Relaxed structures: amorphous Si67Al33 oxynitride with 20% N

A learned potential made each cell by melting and quenching, and DFT then relaxed it at 0 K.

A cell of the glass, with its volume free (Al12N12O50Si25), relaxed in r2SCAN+rVV10:
99
Lattice="10.6926 0 0 0 10.6926 0 0 0 10.6926" pbc="T T T"
Si 8.093 6.729 0.147
O 3.362 0.776 0.199
Al 0.027 6.143 0.156
Si 3.9 9.958 0.243
O 0.073 4.268 0.29
O 7.558 10.584 0.258
O 7.821 8.1 0.886
Si 2.635 1.704 1.323
N 0.965 1.861 1.254
N 3.051 3.373 1.317
O 8.781 5.784 1.337
Si 4.76 3.501 1.386
O 3.337 7.072 1.427
O 0.097 7.325 1.475
Al 8.308 9.68 1.488
N 10.155 10.024 1.644
Al 1.201 3.642 1.81
O 4.305 9.462 1.761
O 9.116 1.797 1.902
Si 0.461 8.775 1.899
Si 10.493 0.992 2.085
N 5.67 2.11 2.087
O 5.239 4.682 2.531
Si 3.366 8.342 2.456
O 1.85 8.972 2.631
Al 7.533 1.923 2.652
O 0.016 4.777 2.84
Si 9.088 5.103 2.752
N 3.05 1.128 2.917
O 8.107 3.821 2.955
O 7.892 10.598 3.066
Si 4.649 1.537 3.358
O 0.408 0.954 3.646
O 1.609 3.271 3.695
O 3.764 7.833 3.91
O 8.749 8.411 3.899
Si 1.848 1.646 4.007
Si 5.109 4.363 4.127
O 8.76 5.807 4.187
O 5.235 0.37 4.268
O 4.564 2.877 4.391
Si 8.469 9.901 4.441
O 7.55 2.013 4.526
Al 0.79 4.545 4.616
Al 8.086 3.712 4.752
O 4.128 5.42 4.841
N 1.548 6.308 5.031
Si 3.22 6.752 4.977
O 6.481 4.555 5.138
Al 8.33 7.222 5.071
Al 6.433 0.888 5.352
O 9.759 3.789 5.402
O 9.79 10.232 5.396
O 2.337 1.505 5.558
O 7.264 10.004 5.598
O 6.698 7.308 5.695
O 1.455 3.917 6.26
O 3.706 7.409 6.425
Al 6.341 5.78 6.543
Si 1.021 6.763 6.589
O 8.853 8.185 6.667
O 0.718 8.368 6.715
Si 10.085 9.312 6.717
O 6.04 1.707 6.791
Si 2.075 2.462 6.859
Al 10.513 3.6 6.976
O 10.355 5.94 7.004
Al 7.096 8.706 7.016
O 7.925 5.523 7.286
N 0.577 2.02 7.541
O 8.579 1.777 7.64
O 3.342 2.794 7.817
N 4.944 5.388 7.807
O 2.013 6.181 7.755
Si 3.579 6.521 7.8
Si 7 1.965 8.018
O 10.098 10.261 8.038
O 6.367 7.568 8.144
Si 9.217 5.769 8.191
Si 10.032 1.182 8.254
O 7.21 9.932 8.274
O 6.643 3.562 8.419
Al 4.644 3.63 8.608
O 9.761 4.155 8.568
Si 5.623 6.557 9.105
O 6.361 1.349 9.35
N 4.025 7.05 9.38
N 9.346 6.585 9.651
Si 6.62 10.463 9.677
O 9.926 1.778 9.788
Si 6.758 4.149 10.035
O 5.174 9.762 9.982
Si 9.717 3.343 10.107
N 6.745 5.875 10.184
O 1.598 6.437 10.26
N 5.191 3.735 10.432
O 2.634 8.975 10.519
O 8.174 3.583 10.569
Si 2.861 7.329 10.569

A cell of the glass, with its volume free (Al13N13O50Si25), relaxed in r2SCAN+rVV10:
101
Lattice="10.8565 0 0 0 10.8565 0 0 0 10.8565" pbc="T T T"
Al 0.636 4.189 0.046
Si 3.482 8.427 0.12
O 10.243 8.779 0.219
N 10.495 0.613 0.277
N 3.671 2.394 0.304
O 2.383 4.834 0.383
Al 3.046 0.73 0.657
O 2.216 7.622 0.688
Si 9.307 7.577 0.709
Al 7.676 3.746 0.773
N 0.166 5.66 0.996
O 7.744 8.259 1.009
O 4.98 8.353 1.022
O 10.549 2.844 1.122
Si 3.225 3.676 1.325
Si 1.758 6.201 1.341
O 8.591 4.855 1.664
Si 10.098 1.191 1.843
O 6.492 3.266 1.885
O 8.508 0.951 2.02
O 4.341 4.604 2.005
O 2.397 0.546 2.173
O 2.092 3.252 2.348
Si 9.938 5.375 2.341
O 6.128 10.42 2.279
N 9.575 7.174 2.507
Si 5.174 9.116 2.524
O 0.984 9.277 2.73
Si 5.622 4.13 2.921
Al 7.915 8.112 2.867
Si 7.528 0.103 3.018
N 1.891 6.443 2.951
O 3.705 9.347 3.065
O 10.853 1.333 3.215
Si 2.236 10.179 3.202
Al 0.514 7.738 3.323
Al 0.814 2.907 3.428
O 6.125 8.048 3.35
O 8.354 9.653 3.471
N 10.495 4.383 3.644
O 6.222 5.426 3.64
O 5.08 3.119 4.071
O 7.11 1.064 4.217
Si 2.373 6.424 4.578
Al 5.658 6.745 4.63
O 2.085 10.691 4.68
O 3.924 6.873 4.861
O 1.341 2.417 5.093
O 9.001 2.696 5.096
N 1.023 7.427 5.07
Si 9.713 4.169 5.158
O 2.237 4.893 5.186
O 8.684 5.378 5.397
Si 7.834 1.657 5.552
Al 0.98 0.646 5.736
Si 5.235 2.941 5.651
O 6.937 7.186 5.776
O 4.264 1.712 6.061
Si 1.557 3.75 6.081
O 6.687 2.571 6.241
O 8.263 0.419 6.448
O 4.896 4.325 6.45
Si 8.296 6.583 6.411
Si 0.273 8.161 6.373
N 0.16 9.886 6.512
N 10.809 4.107 6.565
O 9.585 7.594 6.573
O 2.123 0.605 7.122
O 10.633 1.478 7.201
Si 3.278 1.681 7.34
N 2.585 3.287 7.371
Al 9.635 10.8 7.352
O 1.422 8.003 7.644
Si 3.806 4.493 7.659
O 3.29 5.981 7.654
Si 10.314 2.993 7.783
Al 1.647 9.867 7.802
O 8.705 3.012 7.927
O 8.075 5.935 7.887
O 3.49 9.425 8.001
Al 3.104 7.597 8.159
N 4.082 1.151 8.75
O 4.461 3.944 9.047
O 9.312 10.333 9.009
Al 7.533 2.998 9.141
Si 4.332 10.326 9.173
N 0.089 3.165 9.43
Si 7.738 6.101 9.445
O 1.031 10.065 9.396
O 5.828 9.805 9.533
Si 4.622 2.466 9.737
O 6.54 7.094 9.686
O 3.876 7.569 9.702
O 6.191 2.219 9.839
O 7.366 4.589 10.002
Si 10.47 10.079 10.118
O 9.037 6.61 10.291
Si 10.109 2.152 10.496
O 8.517 2.489 10.581
Al 6.351 8.512 10.596
N 3.453 10.091 10.654

A cell of the glass, with its volume free (Al12N12O50Si25), relaxed in r2SCAN+rVV10:
99
Lattice="10.9893 0 0 0 10.9893 0 0 0 10.9893" pbc="T T T"
O 8.689 3.576 0.037
Al 1.122 1.166 0.182
O 9.369 9.188 0.222
O 6.297 0.317 0.435
Si 9.751 7.598 0.35
O 3.357 4.378 0.746
N 2.354 8.149 1.028
O 0.622 10.564 1.075
O 4.378 1.927 1.22
O 1.815 2.231 1.333
N 9.082 1.212 1.415
Al 9.733 10.46 1.384
Si 3.192 2.974 1.541
Si 5.657 1.1 1.734
Si 1.695 9.506 1.775
O 9.924 7.486 1.964
O 2.898 10.428 2.261
O 6.729 2.065 2.423
Al 2.079 6.914 2.44
Si 8.342 2.073 2.702
O 0.828 5.789 2.658
O 8.714 3.622 2.864
O 5.195 0.136 2.978
O 9.816 9.9 3.011
O 3.477 3.417 3.127
O 1.098 8.625 3.078
Si 10.375 8.428 3.214
O 3.286 6.158 3.47
O 5.645 5.164 3.601
Si 3.76 10.691 3.571
Si 4.079 4.814 3.795
Al 0.031 5.937 4.14
O 8.569 1.394 4.213
Al 8.474 4.537 4.293
O 2.827 0.832 4.43
N 7.879 6.255 4.399
N 10.209 7.498 4.578
O 5.373 7.655 4.588
Si 6.24 6.289 4.686
O 7.926 9.023 4.85
O 10.205 4.486 4.891
N 3.794 9.725 4.95
Al 3.19 2.503 5.074
O 1.536 2.981 5.074
Si 8.628 7.582 5.217
O 4.189 4.002 5.301
O 7.418 3.443 5.377
O 1.29 5.578 5.466
Si 8.042 1.913 5.651
Si 0.592 4.039 5.762
Si 4.62 8.455 5.781
Si 3.261 0.007 6
Al 7.249 10.044 6.048
O 6.752 0.894 6.053
Al 5.827 4.067 6.184
O 5.931 5.756 6.189
N 4.116 1.409 6.399
Al 1.756 6.916 6.491
O 0.647 8.282 6.701
O 8.439 7.406 6.81
N 3.404 7.686 6.775
N 5.709 9.329 6.772
O 9.054 1.791 6.873
Si 5.545 1.411 7.298
O 0.36 3.723 7.269
O 8.416 10.16 7.414
N 2.503 10.356 7.373
N 5.936 3.025 7.65
Si 3.073 8.822 8.015
Al 9.304 0.55 8.084
O 0.945 6.33 8.083
Si 0.29 7.874 8.21
Al 8.363 8.485 8.155
O 10.907 10.945 8.347
Si 5.746 9.549 8.469
N 5.88 0.335 8.633
Al 0.466 4.676 8.693
Si 1.431 10.617 8.698
O 9.887 8.154 8.883
N 1.641 8.712 9.117
O 4.301 9.05 9.05
Si 5.948 3.806 9.174
O 9.842 4.895 9.161
O 6.964 8.772 9.159
O 4.52 4.537 9.405
O 7.148 4.875 9.398
O 1.833 4.106 9.598
O 8.333 1.148 9.71
O 2.064 0.441 9.908
Si 6.625 1.039 9.997
Si 8.608 4.975 10.142
O 2.843 6.441 10.111
O 6.162 2.57 10.219
Si 3.127 4.838 10.174
O 10.726 1.871 10.388
Si 1.807 7.604 10.546
O 0.257 7.123 10.732
Si 9.25 2.069 10.945
O 8.693 6.413 10.925

A cell of the glass, with its volume free (Al13N13O50Si25), relaxed in r2SCAN+rVV10:
101
Lattice="10.6699 0 0 0 10.6699 0 0 0 10.6699" pbc="T T T"
O 2.497 7.319 0.005
O 3.975 9.697 0.197
N 6.105 4.679 0.382
Al 5.7 9.339 0.432
Si 1.201 6.784 0.77
Si 2.235 3.927 1.112
Si 0.493 1.689 1.297
O 9.749 2.497 1.283
Si 10.222 9.566 1.385
N 0.567 8.099 1.632
Si 5.37 4.028 1.714
O 3.744 4.346 1.774
O 1.709 5.514 1.788
O 5.534 2.436 1.909
O 0.27 0.223 2.012
N 1.667 2.662 2.107
N 6.174 8.631 2.066
Si 8.904 2.657 2.645
O 4.173 6.829 2.595
Si 7.606 8.08 2.635
N 9.079 8.856 2.606
O 7.846 1.425 2.708
O 8.071 4.048 2.71
Si 6.294 1.597 3.075
Al 3.085 5.613 3.092
O 7.701 6.558 3.119
O 5.571 0.188 3.153
O 5.778 4.596 3.209
Si 10.511 8.011 3.176
Si 4.889 8.138 3.167
O 10.332 6.488 3.631
Si 7.444 5.089 3.811
N 3.682 9.154 3.831
Al 2.302 2.529 3.878
O 9.882 2.65 3.877
O 3.463 1.305 4.021
O 0.643 8.898 4.247
Si 4.348 10.663 4.264
O 5.901 7.777 4.433
N 3.127 4.231 4.461
O 6.155 2.303 4.599
O 2.322 6.599 4.577
Al 2.269 8.43 4.718
Al 5.079 3.822 4.906
O 8.759 5.038 4.992
O 6.35 5.244 5.223
Si 10.01 6.069 5.163
O 1.204 2.249 5.312
Al 10.303 3.228 5.404
O 0.515 4.868 5.49
Si 2.209 5.245 5.578
Si 6.06 6.804 5.692
O 5.173 10.528 5.65
O 8.108 0.461 5.992
Al 6.433 0.921 6.121
O 10.127 7.364 6.087
O 7.439 7.245 6.362
O 1.947 8.682 6.442
O 2.785 0.44 6.475
O 4.707 6.801 6.516
O 4.855 3.391 6.563
Si 1.459 1.318 6.675
Al 0.204 8.852 6.747
O 9.482 2.603 6.765
Si 9.203 1.029 7.032
N 0.09 0.207 7.068
N 2.502 5.503 7.207
Al 2.891 9.745 7.587
Si 3.651 6.683 7.75
O 1.594 2.464 7.83
N 6.186 1.343 7.909
Si 7.885 7.097 7.899
Si 5.358 2.809 7.968
O 9.211 6.144 8.211
O 8.253 8.639 8.314
N 3.561 8.25 8.426
O 8.708 0.777 8.59
O 6.421 3.909 8.6
Al 2.898 4.291 8.64
O 0.092 8.716 8.566
O 6.703 6.517 8.749
O 3.959 2.743 8.834
O 2.181 0.039 8.942
O 4.126 5.649 8.993
Si 7.191 0.929 9.25
Al 0.384 10.596 9.227
Al 2.27 1.937 9.401
Si 9.364 8.632 9.501
Si 9.434 5.877 9.815
Al 5.582 6.039 9.935
Si 7.18 3.789 10.046
Si 3.656 8.297 10.121
O 6.737 10.327 10.144
N 2.125 3.707 10.182
O 8.631 4.538 10.171
O 7.31 2.201 10.301
O 0.831 1.348 10.388
O 0.281 5.937 10.383
O 8.905 7.33 10.429
O 5.141 7.629 10.529
N 9.791 9.894 10.495

A cell of the glass, with its volume free (Al12N12O50Si25), relaxed in r2SCAN+rVV10:
99
Lattice="10.8001 0 0 0 10.8001 0 0 0 10.8001" pbc="T T T"
Si 2.788 9.786 0.22
Si 3.68 3.549 0.416
Si 6.221 5.206 0.514
O 1.251 9.422 0.611
N 4.151 1.953 0.684
O 7.407 4.162 0.72
O 7.326 10.223 0.706
Si 8.068 2.712 0.753
O 9.637 3.08 0.813
Si 0.077 2.086 1.002
Al 9.374 7.191 1.143
O 10.374 0.579 1.247
N 3.376 7.064 1.519
O 9.709 8.926 1.557
N 3.7 9.889 1.63
Si 0.183 9.953 1.702
O 7.639 7.669 1.796
N 3.135 4.26 1.856
O 7.768 1.815 2.036
Al 8.029 9.398 1.984
N 5.72 5.737 2.059
Al 4.285 0.768 2.193
O 1.015 2.534 2.232
Si 3.985 5.684 2.393
O 9.665 6.211 2.454
Si 3.832 8.449 2.55
Si 1.813 3.789 2.831
Si 6.496 7.033 2.866
O 5.42 8.257 2.964
O 5.753 0.701 3.148
O 0.608 10.042 3.228
Si 7.279 1.038 3.354
O 3.146 1.129 3.445
N 0.999 5.074 3.49
O 8.146 10.343 3.516
O 9.217 3.953 3.587
Si 10.154 5.306 3.649
O 3.774 5.728 3.991
O 3.068 8.459 4.051
O 7.166 6.776 4.276
O 2.433 3.374 4.413
O 7.753 1.953 4.6
Si 2.865 1.833 4.81
Al 2.302 5.235 4.813
Si 8.737 3.217 4.941
Al 0.748 10.378 4.898
O 9.846 5.973 5.144
Al 8.784 9.805 5.308
O 1.57 1.058 5.495
Si 2.56 8.044 5.577
Al 8.107 6.589 5.706
O 1.079 8.847 5.689
O 10.107 0.102 5.781
O 10.031 2.853 5.78
O 7.872 4.377 5.751
O 9.183 8.149 5.757
O 4.017 1.986 5.877
N 1.805 6.504 5.968
Al 10.797 7.24 6.14
O 7.302 9.98 6.095
Al 0.228 1.766 6.631
O 5.855 3.354 6.987
N 3.461 8.155 6.984
Si 4.958 2.022 7.173
Si 7.05 4.427 7.175
O 5.529 0.511 7.302
O 7.835 1.514 7.32
N 6.876 6.105 7.315
Si 7.083 0.06 7.368
O 3.254 4.67 7.417
Al 2.885 6.397 7.604
N 1.427 2.697 7.792
O 10.482 6.79 7.812
Si 2.868 3.413 8.354
O 7.968 3.874 8.412
Al 4.316 8.607 8.448
O 9.942 2.095 8.475
N 4.094 2.23 8.604
Si 8.326 2.316 8.628
O 6.021 8.398 8.589
Si 6.131 6.792 8.698
O 7.64 10.321 8.803
O 4.379 6.592 8.973
Si 0.399 3.01 9.082
Si 0.147 6.187 9.219
O 10.781 4.554 9.309
O 1.836 6.483 9.276
O 5.417 0.177 9.924
O 2.663 3.887 9.947
O 2.833 0.221 9.971
Si 4.148 1.192 9.963
O 3.355 8.622 9.987
N 7.704 1.791 10.139
Si 7.035 0.185 10.158
O 6.69 6.276 10.163
O 0.848 2.187 10.412
Al 3.2 6.891 10.441
O 10.165 6.826 10.472
O 4.908 4.501 10.702

A cell of the glass, with its volume free (Al12N12O48Si24), relaxed in r2SCAN+rVV10:
96
Lattice="10.7079 0 0 0 10.7079 0 0 0 10.7079" pbc="T T T"
O 0.344 8.546 0.03
O 4.001 5.671 0.052
O 1.214 6.023 0.057
O 9.219 6.637 0.129
Si 5.64 8.62 0.263
Si 1.897 9.095 0.259
Si 5.261 2.284 0.524
Si 0.024 7.025 0.478
O 0.997 2.469 0.638
O 6.548 9.981 0.705
Si 7.753 6.93 0.803
O 8.463 2.935 0.864
N 6.824 5.543 1.146
O 3.901 2.749 1.258
O 6.368 1.68 1.581
O 4.971 8.003 1.57
O 2.17 8.941 1.846
O 7.872 8.055 2.024
Si 7.841 2.174 2.181
O 0.093 7.097 2.179
Al 0.616 2.946 2.256
Al 7.258 9.678 2.289
O 8.862 5.304 2.608
Si 3.4 2.241 2.748
Si 7.274 4.985 2.688
O 10.421 9.964 2.732
O 8.138 0.484 2.763
O 9.829 2.066 2.779
O 4.135 0.827 2.904
O 0.59 4.579 2.863
Al 0.827 8.651 2.863
O 1.853 2.067 3.086
Si 10.283 5.765 3.154
Al 5.532 7.605 3.205
Si 9.75 0.545 3.336
N 7.305 3.298 3.416
O 6.031 9.368 3.561
O 3.9 3.465 3.747
N 6.452 6.017 3.779
Al 4.967 0.009 4.118
O 4.157 7.661 4.404
O 10.055 6.516 4.524
O 1.319 8.372 4.537
O 9.858 0.524 4.937
Si 6.735 2.679 4.95
N 6.012 1.114 5.07
Si 3.956 3.788 5.325
Al 2.871 8.724 5.254
O 3.494 10.412 5.278
O 5.685 3.967 5.433
Si 6.634 5.515 5.376
Al 0.136 7.476 5.687
N 3.346 5.25 5.935
Si 4.234 6.759 5.861
O 3.613 2.415 6.114
N 5.81 6.652 6.324
O 7.967 10.136 6.252
Si 9.641 10.385 6.287
Si 3.027 0.928 6.415
O 1.414 1.101 6.366
N 7.693 2.348 6.37
O 10.196 8.915 6.392
Si 6.946 0.832 6.464
N 7.846 5.183 6.514
N 3.093 7.675 6.717
O 0.741 6.325 6.81
O 10.416 3.2 6.906
Si 2.292 6.181 7.098
Al 8.732 3.687 7.185
Si 0.397 1.866 7.428
Si 6.943 6.237 7.6
N 9.864 0.639 7.686
O 6.331 0.03 7.81
O 3.555 0.347 7.778
O 7.761 7.597 7.8
Al 7.458 9.223 7.75
O 2.602 5.717 8.598
O 1.2 1.984 8.828
O 6.193 5.654 8.848
O 8.561 3.75 8.949
Si 9.149 0.43 9.221
O 8.182 9.819 9.237
Al 3.728 10.676 9.427
O 7.797 1.392 9.645
Al 6.462 0.098 9.737
O 5.016 9.375 9.65
Si 7.711 3.061 10.095
Si 2.707 6.321 10.1
O 2.797 7.979 10.142
O 4.964 1.056 10.156
Si 1.044 1.278 10.301
N 6.067 3.394 10.285
O 10.23 0.594 10.37
Al 5.649 5.18 10.429
O 6.787 7.647 10.387
N 2.163 10.658 10.363
